Relaxed structures: Hf3Si2 on CdS(10-10)

The contact is strained to fit the semiconductor's face, in one or more orientations, and the learned potential PET-MAD chose the terminations. DFT then relaxed each cell, with the semiconductor's middle held.

A periodic cell with two interfaces (Cd24Hf26S28Si15), relaxed in r2SCAN:
93
Lattice="0 6.7775 0 -8.3407 0 0 -3.4683 3.0597 36.8095" pbc="T T T"
S -8.341 0.837 0.602
S -4.17 0.837 0.602
Cd -8.341 3.392 0.602
Cd -4.17 3.392 0.602
S -8.341 4.226 3.01
S -4.17 4.226 3.01
Cd -8.341 6.781 3.01
Cd -4.17 6.781 3.01
S -6.255 0.837 4.214
S -2.085 0.837 4.214
Cd -6.255 3.392 4.214
Cd -2.085 3.392 4.214
S -6.302 4.215 6.596
Cd -1.988 6.719 6.606
Cd -6.308 6.77 6.609
S -1.867 4.158 6.695
Cd -4.107 3.265 7.242
S -4.147 0.793 7.646
S -8.334 0.75 7.996
Cd -8.154 3.324 8.293
Cd -5.046 1.72 9.899
Cd -8.408 5.792 9.852
Cd -6.505 3.846 10.611
S -2.732 2.568 10.913
S -5.171 6.275 11.175
S -1.86 5.757 11.768
Hf -9.13 3.447 12.205
Hf -3.909 4.404 12.466
S -8.181 7.81 12.566
Hf -2.776 1.115 13.025
Si -6.755 4.19 13.268
Hf -5.952 6.785 13.524
Si -5.012 2.482 13.99
Hf -8.952 5.684 14.162
Hf -7.901 2.207 14.76
Si -3.493 5.872 14.767
Hf -2.578 3.369 15.147
Si -1.839 7.612 15.607
Hf -5.661 4.553 15.76
Hf -4.633 7.932 16.265
Si -8.51 4.247 16.449
Hf -7.695 6.781 16.842
Si -6.84 2.548 17.252
Hf -2.422 5.581 17.36
Hf -9.679 2.202 17.877
Si -5.253 5.923 18.032
Hf -4.414 3.378 18.449
Si -3.569 7.61 18.8
Hf -7.463 4.575 19.034
Hf -6.431 7.93 19.51
Si -1.949 4.213 19.639
Hf -9.476 6.759 20.071
Si -8.651 2.53 20.439
Hf -4.182 5.582 20.549
Hf -3.144 2.191 21.081
Si -7.007 5.918 21.342
Hf -6.202 3.379 21.695
Si -5.348 7.614 22.001
Hf -9.26 4.536 22.225
Hf -8.208 7.939 22.742
Si -3.761 4.225 22.815
Hf -2.802 6.772 23.122
Si -10.459 2.523 23.643
Hf -5.932 5.653 23.972
Hf -4.871 2.144 24.246
Si -8.873 5.84 24.512
Hf -7.888 3.351 24.973
S -7.049 7.769 25.086
Hf -2.831 4.531 25.324
S -3.976 6.802 25.425
S -5.474 3.91 26.045
Cd -9.67 7.107 26.672
S -9.683 3.063 26.757
S -5.566 7.201 28.743
Cd -5.542 2.873 29.001
S -9.729 7.199 29.191
Cd -9.695 2.982 29.323
S -7.537 3.909 30.193
S -3.533 3.903 30.176
Cd -7.485 6.487 30.166
Cd -3.639 6.484 30.16
Cd -7.639 3.063 32.596
Cd -3.468 3.063 32.596
S -7.639 7.286 32.596
S -3.468 7.286 32.596
S -9.724 3.897 33.8
S -5.553 3.897 33.8
Cd -9.724 6.452 33.8
Cd -5.553 6.452 33.8
Cd -9.724 3.063 36.208
Cd -5.553 3.063 36.208
S -9.724 7.286 36.208
S -5.553 7.286 36.208
